Relaxed structures from a DFT study of the aqueous equilibrium [Ta(HPO4)(OH)3(H2O)2] + H3PO4 ⇌ [Ta(H2PO4)2(OH)3(H2O)] + H2O; ligand, in any protonation state: phosphate

They can include metastable forms and fragments. Learned potentials proposed many of the starting structures.

A dissolved species (9 H, 12 O, 2 P and 1 Ta atoms, singlet), relaxed in B3LYP-D4 in a continuum of water:
24
pbc="F F F"
Ta -0.591 1.106 0.341
O -0.573 -0.875 0.853
P -0.084 -2.256 0.369
O 1.293 -2.597 0.825
O -1.063 -3.374 0.911
O -0.265 -2.26 -1.198
O 1.311 1.192 0.838
P 2.732 0.682 0.406
O 3.819 1.651 0.642
O 2.575 0.304 -1.126
O 2.998 -0.651 1.193
O -0.14 0.322 -1.481
O -1.415 1.65 1.938
O -0.654 2.827 -0.491
O -2.648 0.662 -0.324
H -1.991 -3.284 0.63
H -0.247 -1.312 -1.545
H 1.628 0.223 -1.423
H 2.338 -1.407 1.048
H -0.353 0.811 -2.29
H -2.129 1.791 2.573
H -0.382 3.074 -1.388
H -3.365 1.252 -0.034
H -2.792 0.471 -1.266

A dissolved species (7 H, 11 O, 2 P and 1 Ta atoms, singlet), relaxed in B3LYP-D4 in a continuum of water:
21
pbc="F F F"
Ta 0.154 0.885 0.939
O -1.142 0.435 -0.595
P -1.82 -0.804 -1.21
O -0.984 -1.514 -2.22
O -3.154 -0.361 -1.933
O -2.25 -1.712 0.008
O 1.187 -0.985 0.273
P 1.923 -0.316 -0.886
O 1.552 1.166 -0.643
O 3.474 -0.532 -0.93
O 1.497 -0.866 -2.27
O -1.059 -0.27 1.946
O -0.577 2.642 0.963
O 1.394 1.091 2.306
H -0.776 -0.657 2.79
H -1.908 -1.347 0.874
H 3.978 -0.148 -0.189
H 0.506 -1.142 -2.317
H -3.822 0.06 -1.363
H -0.237 3.398 1.467
H 2.065 0.978 2.99

A dissolved species (9 H, 12 O, 2 P and 1 Ta atoms, singlet), relaxed in B3LYP-D4 in a continuum of water:
24
pbc="F F F"
Ta 1.483 -0.045 -0.467
O -0.053 1.087 -1.17
P -1.317 1.888 -0.781
O -1.286 2.319 0.646
O -2.569 1.029 -1.181
O -1.41 3.165 -1.708
O 0.021 -1.472 -0.239
P -1.262 -1.878 0.5
O -1.047 -1.5 2.024
O -1.391 -3.453 0.498
O -2.516 -1.322 -0.082
O 2.066 -0.596 -2.183
O 2.569 -1.148 0.666
O 2.613 1.483 -0.281
O 0.562 0.67 1.526
H -1.438 2.994 -2.666
H -0.471 -0.701 2.122
H -0.633 -3.936 0.874
H -2.582 0.101 -0.765
H 2.68 -1.307 -2.424
H 2.276 -1.944 1.135
H 2.617 2.186 0.385
H 1.202 0.978 2.189
H -0.113 1.401 1.382

A dissolved species (9 H, 12 O, 2 P and 1 Ta atoms, singlet), relaxed in B3LYP-D4 in a continuum of water:
24
pbc="F F F"
Ta -0.016 -1.632 0.193
O 0.588 0.029 1.438
P 1.08 1.446 1.272
O -0.057 2.501 1.41
O 2.035 1.914 2.418
O 1.805 1.589 -0.094
O -1.609 -0.424 -0.27
P -2.143 0.654 -1.226
O -3.51 0.484 -1.76
O -2.04 1.987 -0.317
O -1.075 0.813 -2.376
O 0.912 -0.441 -1.273
O -0.812 -2.293 1.81
O 1.688 -2.466 0.439
O -0.72 -2.949 -1.004
H -0.824 2.363 0.782
H 2.853 1.396 2.528
H 1.544 0.783 -0.707
H -2.505 2.762 -0.678
H -0.199 0.381 -2.111
H 1.563 -0.906 -1.822
H -0.816 -1.911 2.7
H 2.512 -2.334 -0.054
H -0.253 -3.746 -1.299

A dissolved species (11 H, 13 O, 2 P and 1 Ta atoms, singlet), relaxed in B3LYP-D4 in a continuum of water:
27
pbc="F F F"
Ta 0.674 -1.113 -0.237
O -1.06 1.844 -1.694
P -1.964 0.958 -0.893
O -1.245 -0.268 -0.321
O -3.163 0.498 -1.814
O -2.664 1.701 0.309
O 1.084 0.644 0.796
P 0.683 2.059 1.21
O -0.632 2.169 1.908
O 1.806 2.642 2.162
O 0.767 2.986 -0.074
O 2.176 -1.771 0.823
O -0.306 -2.725 -0.694
O -0.314 -1.468 1.798
O 2.11 -2.291 -1.593
O 1.001 -0.095 -1.847
H -3.796 -0.12 -1.406
H -1.989 1.936 1.023
H 2.719 2.554 1.836
H 0.129 2.69 -0.784
H 2.235 -1.513 1.756
H -1.23 -2.829 -0.42
H -1.248 -1.195 1.789
H -0.306 -2.395 2.088
H 2.33 -3.175 -1.252
H 1.764 -2.425 -2.492
H 0.439 0.7 -1.975

A dissolved species (9 H, 12 O, 2 P and 1 Ta atoms, singlet), relaxed in B3LYP-D4 in a continuum of water:
24
pbc="F F F"
Ta -0.981 0.64 0.209
O 0.034 1.891 -1.152
P 1.31 2.153 -0.289
O 0.781 1.464 1.008
O 2.594 1.612 -0.814
O 1.503 3.708 -0.062
O 0.264 -1.001 -0.486
P 1.51 -1.703 0.063
O 1.495 -1.786 1.562
O 1.664 -3.137 -0.608
O 2.794 -1.013 -0.532
O -2.443 -1.015 0.371
O -2.185 1.728 0.88
O -1.937 0.484 -1.766
O -0.589 -0.328 2.131
H 1.106 -3.827 -0.21
H -2.309 -0.364 -2.066
H 2.742 -0.011 -0.645
H 0.713 4.181 0.257
H -3.376 -0.832 0.166
H -2.214 -1.868 -0.038
H 0.233 -0.922 2.071
H -1.388 0.834 -2.49
H -1.321 -0.888 2.442

A dissolved species (9 H, 12 O, 2 P and 1 Ta atoms, singlet), relaxed in B3LYP-D4 in a continuum of water:
24
pbc="F F F"
Ta 0.033 -1.685 0.151
O 0.613 -0.087 1.496
P 1.006 1.361 1.381
O -0.192 2.347 1.566
O 1.985 1.695 2.552
O 1.685 1.631 0.012
O -1.538 -0.451 -0.31
P -2.07 0.608 -1.289
O -3.426 0.415 -1.84
O -1.992 1.951 -0.395
O -0.989 0.762 -2.428
O 0.993 -0.427 -1.24
O -0.802 -2.411 1.719
O 1.731 -2.53 0.391
O -0.651 -2.955 -1.108
H -0.891 2.28 0.855
H 2.263 2.625 2.647
H 1.505 0.82 -0.629
H -2.433 2.728 -0.783
H -0.109 0.358 -2.14
H 1.711 -0.845 -1.742
H -0.823 -2.059 2.621
H 2.57 -2.387 -0.071
H -0.179 -3.744 -1.417

A dissolved species with 12 outer waters (33 H, 24 O, 2 P and 1 Ta atoms, singlet), relaxed in B3LYP-D4 in a continuum of water:
60
pbc="F F F"
Ta 1.173 0.517 -1.432
O -0.635 1.153 -2.164
P -2.051 1.642 -1.81
O -2.203 1.855 -0.331
O -3.085 0.618 -2.401
O -2.328 2.945 -2.644
O 0.274 -1.333 -1.594
P -0.969 -2.132 -1.158
O -1.147 -1.797 0.399
O -0.669 -3.654 -1.225
O -2.21 -1.818 -1.934
O 2.01 0.447 -3.129
O 2.523 -0.337 -0.332
O 1.669 2.304 -1.009
O -0.042 0.611 0.47
H -1.541 3.577 -2.559
H -0.777 -0.889 0.611
H 0.201 -3.971 -0.732
H -2.805 -0.34 -2.231
H 2.468 1.258 -3.481
H 2.873 -1.223 -0.608
H 1.717 2.809 -0.137
H 0.387 0.913 1.336
H -0.863 1.169 0.338
O 1.416 -4.373 0.007
H 1.267 -3.95 0.893
H 2.161 -3.867 -0.392
O -3.295 0.947 2.076
H -3.474 -0.014 1.966
H -2.971 1.245 1.198
O 2.5 -0.875 2.362
H 2.576 -0.647 1.401
H 3.405 -1.026 2.672
O 3.407 -2.79 -1.117
H 3.393 -2.847 -2.087
H 4.318 -3.011 -0.865
O -1.388 1.123 4.029
H -2.073 1.05 3.313
H -1.492 0.318 4.559
O -3.626 -1.802 1.687
H -3.668 -2.37 2.471
H -2.73 -1.934 1.312
O 3.044 2.893 -3.554
H 2.755 3.037 -2.633
H 4.011 2.963 -3.528
O 1.817 3.523 1.303
H 1.507 2.82 1.923
H 1.177 4.246 1.393
O -0.088 4.289 -2.323
H 0.514 3.636 -1.907
H -0.128 5.03 -1.7
O 0.735 -3.024 2.278
H -0.015 -2.638 1.79
H 1.379 -2.282 2.359
O 0.974 1.353 2.744
H 1.562 0.572 2.867
H 0.166 1.23 3.309
O -4.722 -2.512 -0.843
H -3.875 -2.323 -1.299
H -4.51 -2.317 0.093

A dissolved species with 12 outer waters (33 H, 24 O, 2 P and 1 Ta atoms, singlet), relaxed in B3LYP-D4 in a continuum of water:
60
pbc="F F F"
Ta 0.091 -0.563 -0.354
O -1.468 0.409 -1.23
P -2.872 0.996 -0.925
O -2.893 1.603 0.451
O -3.953 -0.141 -1.074
O -3.232 1.972 -2.078
O -1.406 -1.85 0.24
P -2.431 -2.224 1.315
O -2.025 -1.414 2.63
O -2.207 -3.732 1.704
O -3.842 -1.978 0.902
O 0.476 -1.657 -1.875
O 1.215 -1.384 0.926
O 1.32 0.879 -0.788
O -0.679 0.589 1.424
H -2.446 2.627 -2.345
H -1.508 -0.596 2.396
H -1.226 -3.904 1.853
H -3.96 -0.817 -0.329
H 1.261 -2.273 -1.836
H 0.943 -2.191 1.447
H 1.231 1.307 -1.688
H -0.054 1.134 2.005
H -1.481 1.141 1.197
O 2.383 -4.875 0.645
H 2.554 -4.218 -0.07
H 3.246 -5.031 1.057
O -1.335 3.501 -2.685
H -0.563 2.941 -2.942
H -1.032 3.97 -1.858
O 3.821 -0.584 -0.958
H 3.026 -0.01 -0.916
H 4.349 -0.227 -1.688
O -0.284 -2.732 4.582
H 0.256 -2.049 5.006
H -0.908 -2.239 4.013
O 0.879 2.086 2.875
H 1.598 1.593 3.301
H 1.306 2.592 2.139
O -0.475 4.725 -0.433
H -1.201 4.574 0.22
H 0.296 4.225 -0.083
O 1.689 3.229 0.559
H 2.58 3.576 0.399
H 1.64 2.371 0.07
O 0.87 1.925 -3.21
H 1.598 2.33 -3.705
H 0.61 1.108 -3.717
O -2.617 4.197 1.211
H -2.421 4.169 2.16
H -2.756 3.254 0.95
O 2.728 -3.051 -1.468
H 3.167 -3.463 -2.228
H 3.228 -2.213 -1.289
O 0.044 -0.398 -4.3
H 0.607 -0.787 -4.986
H 0.201 -0.945 -3.494
O 0.415 -3.675 2.086
H 0.5 -3.571 3.057
H 1.15 -4.234 1.731
